Relaxed structures: R-3m B13C2(0001) on Fm-3m Au(111)

1 cell of B13C2(0001) on 4 of Au(111), with [2-1-10] along [10-1]; the film is strained by +3.0% and +3.0% in the plane and −0.9% along its normal. The learned potential PET-MAD placed the film on the substrate, for up to three pairs of terminations. DFT then relaxed up to 6 Å on each side of the interface, with the rest of the substrate held and the rest of the film rigid, and the same atoms of each slab alone.

The interface (20 Au, 39 B and 6 C atoms), relaxed in r2SCAN+rVV10:
65
Lattice="5.8147 0 0 -2.9074 5.0357 0 0 0 35.84" pbc="T T F"
Au 0.001 1.676 6.811
Au 2.909 1.676 6.811
Au -1.452 4.194 6.811
Au 1.455 4.194 6.811
Au 1.454 2.514 9.239
Au 4.361 2.514 9.239
Au 0 5.032 9.239
Au 2.908 5.032 9.239
Au 1.454 0.839 11.61
Au 4.361 0.839 11.61
Au 0 3.357 11.61
Au 2.907 3.357 11.61
Au 2.913 1.649 13.934
Au 0.005 1.651 13.944
Au -1.448 4.214 14.044
Au 1.461 4.186 13.968
Au 1.456 2.412 16.293
Au 4.354 2.478 16.259
Au -2.84 4.971 16.506
Au -0.063 4.961 16.5
B 4.361 0.885 17.868
B 1.448 2.791 18.42
B 0.555 4.273 18.489
B 2.343 4.277 18.491
C 4.355 1.988 19.044
B -0.079 2.812 19.398
B 2.973 2.812 19.397
B 4.354 0.411 19.585
B 1.446 1.967 19.987
B -0.08 4.533 20.095
B 2.973 4.533 20.096
C 1.447 0.355 20.334
B 0.498 3.124 21.099
B 2.392 3.124 21.096
B 1.447 4.7 21.178
B 1.445 0.351 21.787
B 4.354 0.914 22.409
B -0.543 2.508 22.391
B 3.43 2.505 22.392
C 1.444 0.298 23.211
B 0.03 1.123 23.469
B 2.864 1.114 23.466
B -1.471 3.697 23.467
B 4.358 0.256 24.076
B 0.023 2.844 24.077
B 2.858 2.833 24.074
C 1.445 3.655 24.336
B -0.532 1.444 25.145
B 3.423 1.44 25.143
B -1.465 3.052 25.143
B 1.443 3.668 25.752
B 0.51 0.84 26.431
B 2.378 0.838 26.43
B -1.463 4.257 26.431
C 1.445 3.661 27.193
B 1.442 2.057 27.474
B 0.057 4.458 27.482
B 2.831 4.461 27.48
B -0.095 1.189 28.116
B 2.986 1.19 28.119
B -1.462 3.557 28.12
C 4.351 1.98 28.236
B 1.446 1.242 28.993
B -2.276 4.868 28.999
B -0.646 4.867 29.001

The strained slab of R-3m B13C2(0001) alone (39 B and 6 C atoms), relaxed in r2SCAN+rVV10:
45
Lattice="5.8147 0 0 -2.9074 5.0357 0 0 0 24" pbc="T T F"
B 4.328 0.743 6.495
B 0.554 4.327 6.947
B 2.285 4.327 6.946
B 1.419 2.897 7.022
C 4.327 1.959 7.441
B -0.136 2.828 7.801
B 2.974 2.828 7.8
B 4.327 0.383 8.164
B 1.419 1.955 8.458
B -0.121 4.521 8.585
B 2.961 4.52 8.585
C 1.419 0.359 8.82
B 0.468 3.113 9.566
B 2.37 3.111 9.565
B 1.421 4.678 9.675
B 1.419 0.348 10.273
B 4.329 0.881 10.903
B -0.577 2.483 10.873
B 3.414 2.479 10.871
C 1.419 0.279 11.695
B 0.006 1.103 11.953
B 2.84 1.095 11.95
B -1.496 3.677 11.951
B 4.333 0.236 12.56
B -0.002 2.824 12.56
B 2.833 2.814 12.558
C 1.42 3.635 12.819
B -0.557 1.424 13.628
B 3.398 1.42 13.627
B -1.49 3.032 13.627
B 1.419 3.648 14.236
B 0.486 0.821 14.915
B 2.353 0.819 14.914
B -1.487 4.237 14.915
C 1.42 3.641 15.677
B 1.418 2.037 15.958
B 0.033 4.438 15.965
B 2.807 4.442 15.964
B -0.12 1.17 16.6
B 2.961 1.17 16.603
B -1.486 3.537 16.604
C 4.326 1.96 16.719
B 1.421 1.223 17.477
B -2.301 4.848 17.483
B -0.67 4.848 17.485

The interface (20 Au, 39 B and 6 C atoms), relaxed in r2SCAN+rVV10:
65
Lattice="5.8147 0 0 -2.9074 5.0357 0 0 0 35.84" pbc="T T F"
Au 0.001 1.676 6.596
Au 2.909 1.676 6.596
Au -1.452 4.194 6.596
Au 1.455 4.194 6.596
Au 1.454 2.514 9.024
Au 4.361 2.514 9.024
Au 0 5.032 9.024
Au 2.908 5.032 9.024
Au 1.454 0.839 11.395
Au 4.361 0.839 11.395
Au 0 3.357 11.395
Au 2.907 3.357 11.395
Au 2.928 1.672 13.725
Au 0.02 1.656 13.768
Au -1.443 4.196 13.77
Au 1.488 4.199 13.767
Au -1.404 2.537 16.14
Au 1.44 2.537 16.143
Au 0.018 5 16.141
Au 0.021 0 16.423
B 2.933 0.68 18.159
B 2.066 2.179 18.158
B 3.797 2.177 18.159
C -2.881 5.035 18.826
B 1.41 0.799 19.1
B 4.456 0.799 19.099
B 2.933 3.437 19.099
B -1.37 2.547 19.729
B 1.425 2.55 19.729
B 0.028 4.971 19.729
C 0.027 3.356 20.003
B 1.996 1.135 20.782
B 3.879 1.131 20.781
B 2.937 2.762 20.782
B 0.027 3.356 21.454
B 0.949 0.532 22.07
B 4.916 0.531 22.069
B 2.939 3.969 22.069
C 0.033 3.352 22.883
B 0.026 1.715 23.139
B -1.38 4.176 23.141
B 1.454 4.168 23.138
B 1.519 0.862 23.748
B 4.355 0.851 23.745
B 2.947 3.309 23.748
C 2.942 1.673 24.007
B 0.04 1.056 24.802
B -1.96 4.497 24.802
B 2.018 4.506 24.8
B 2.859 1.727 25.424
B -0.872 3.873 26.012
B -0.005 2.265 26.126
B 0.953 3.931 26.125
C 2.837 1.732 26.864
B 2.918 0.109 27.089
B 4.283 2.471 27.087
B 1.455 2.53 27.235
B -1.558 4.268 27.485
B -0.083 1.619 27.873
B 1.474 4.318 27.87
C 0.016 0.003 28.214
B -1.04 2.981 28.722
B 0.63 3.009 28.659
B -0.182 4.469 28.73
B -1.843 4.428 29.18

The strained slab of R-3m B13C2(0001) alone (39 B and 6 C atoms), relaxed in r2SCAN+rVV10:
45
Lattice="5.8147 0 0 -2.9074 5.0357 0 0 0 24" pbc="T T F"
B 2.923 0.755 6.488
B 2.117 2.151 6.49
B 3.729 2.151 6.488
C 0.016 0.007 7.244
B 1.392 0.802 7.374
B 4.454 0.801 7.373
B 2.924 3.453 7.374
B -1.368 2.564 8.012
B 1.401 2.565 8.014
B 0.016 4.963 8.012
C 0.016 3.364 8.307
B 1.975 1.138 9.068
B 3.873 1.136 9.067
B 2.925 2.78 9.068
B 0.015 3.365 9.763
B 0.942 0.543 10.368
B 4.902 0.54 10.37
B 2.927 3.972 10.368
C 0.019 3.362 11.184
B 0.011 1.724 11.44
B -1.395 4.186 11.442
B 1.439 4.177 11.439
B 1.505 0.872 12.05
B 4.34 0.861 12.047
B 2.933 3.319 12.049
C 2.927 1.682 12.308
B 0.026 1.066 13.103
B -1.975 4.507 13.104
B 2.003 4.515 13.101
B 2.845 1.737 13.725
B -0.886 3.883 14.313
B -0.02 2.275 14.427
B 0.939 3.941 14.427
C 2.823 1.742 15.165
B 2.903 0.119 15.391
B 4.269 2.481 15.389
B 1.441 2.54 15.536
B -1.572 4.278 15.786
B -0.097 1.628 16.175
B 1.459 4.328 16.172
C 0.002 0.013 16.515
B -1.055 2.99 17.024
B 0.616 3.018 16.961
B -0.196 4.478 17.031
B -1.858 4.438 17.482

The interface (20 Au, 39 B and 6 C atoms), relaxed in r2SCAN+rVV10:
65
Lattice="5.8147 0 0 -2.9074 5.0357 0 0 0 35.84" pbc="T T F"
Au 0.001 1.676 6.871
Au 2.909 1.676 6.871
Au -1.452 4.194 6.871
Au 1.455 4.194 6.871
Au 1.454 2.514 9.299
Au 4.361 2.514 9.299
Au 0 5.032 9.299
Au 2.908 5.032 9.299
Au 1.454 0.839 11.67
Au 4.361 0.839 11.67
Au 0 3.357 11.67
Au 2.907 3.357 11.67
Au 0.019 1.673 13.991
Au 2.936 1.674 14.014
Au 1.477 4.207 14.019
Au -1.435 4.197 14.078
Au 1.478 2.511 16.313
Au -1.399 2.578 16.427
Au -2.804 5.011 16.447
Au 0.013 5.022 16.466
B -0.267 1.505 18.119
B 3.769 1.456 18.23
B 1.707 5.031 18.242
B -0.066 4.981 18.765
B 0.891 2.175 19.273
B 2.718 2.205 19.298
B 1.827 3.743 19.301
C -0.971 4.456 19.889
B 3.406 3.628 20.24
B 1.854 1.03 20.346
B 0.38 3.579 20.349
B 0.364 1.869 20.96
B 3.358 1.911 20.953
B 1.892 4.442 20.955
C 4.76 1.051 21.209
B 1.878 1.685 22.02
B 0.958 3.269 22.021
B 2.837 3.3 21.98
B 4.79 1.068 22.653
B 1.891 0.456 23.284
B -1.953 3.904 23.288
B -0.109 3.881 23.288
C 4.789 1.069 24.085
B 0.388 0.243 24.341
B 3.368 0.257 24.343
B -1.022 2.707 24.34
B 0.468 3.571 24.95
B 3.301 3.561 24.948
B 1.874 1.111 24.95
C 1.881 2.747 25.283
B -1.025 3.384 25.985
B -1.93 4.946 25.984
B -0.124 4.952 25.986
B 1.875 2.751 26.741
B -0.134 0.552 27.194
B 3.901 0.553 27.195
B -1.022 2.096 27.195
B 0.457 1.921 28.238
B 3.315 1.921 28.237
C 1.889 2.747 28.196
B 1.885 4.402 28.243
B 0.587 0.144 28.658
B 3.189 0.14 28.665
B -1.017 2.93 28.656
C -1.021 4.428 28.954

The strained slab of R-3m B13C2(0001) alone (39 B and 6 C atoms), relaxed in r2SCAN+rVV10:
45
Lattice="5.8147 0 0 -2.9074 5.0357 0 0 0 24" pbc="T T F"
B -0.269 1.903 6.568
B 4.013 1.964 6.716
B 4.854 0.434 6.873
B -0.778 3.336 7.269
B 2.701 2.315 7.633
B 0.958 2.324 7.654
B 1.883 3.966 7.667
C -1.044 4.41 8.3
B 1.86 1.028 8.64
B 3.349 3.656 8.747
B 0.381 3.658 8.784
B 3.312 1.927 9.329
B 0.408 1.911 9.36
B 1.861 4.524 9.368
C 4.762 1.135 9.6
B 1.868 1.676 10.387
B 0.944 3.285 10.437
B 2.775 3.311 10.417
B 4.767 1.097 11.049
B 1.867 0.485 11.68
B -1.976 3.933 11.684
B -0.132 3.91 11.684
C 4.766 1.098 12.48
B 0.365 0.272 12.736
B 3.345 0.285 12.738
B -1.045 2.735 12.736
B 1.85 1.139 13.346
B 0.445 3.6 13.345
B 3.277 3.59 13.343
C 1.857 2.776 13.679
B -1.048 3.413 14.381
B -1.953 4.975 14.379
B -0.147 4.981 14.382
B 1.852 2.78 15.137
B -0.158 0.581 15.59
B 3.877 0.582 15.591
B -1.045 2.125 15.591
B 0.434 1.95 16.633
B 3.292 1.95 16.633
C 1.866 2.776 16.591
B 1.861 4.431 16.638
B 0.563 0.173 17.054
B 3.165 0.169 17.06
B -1.04 2.958 17.052
C -1.044 4.457 17.35
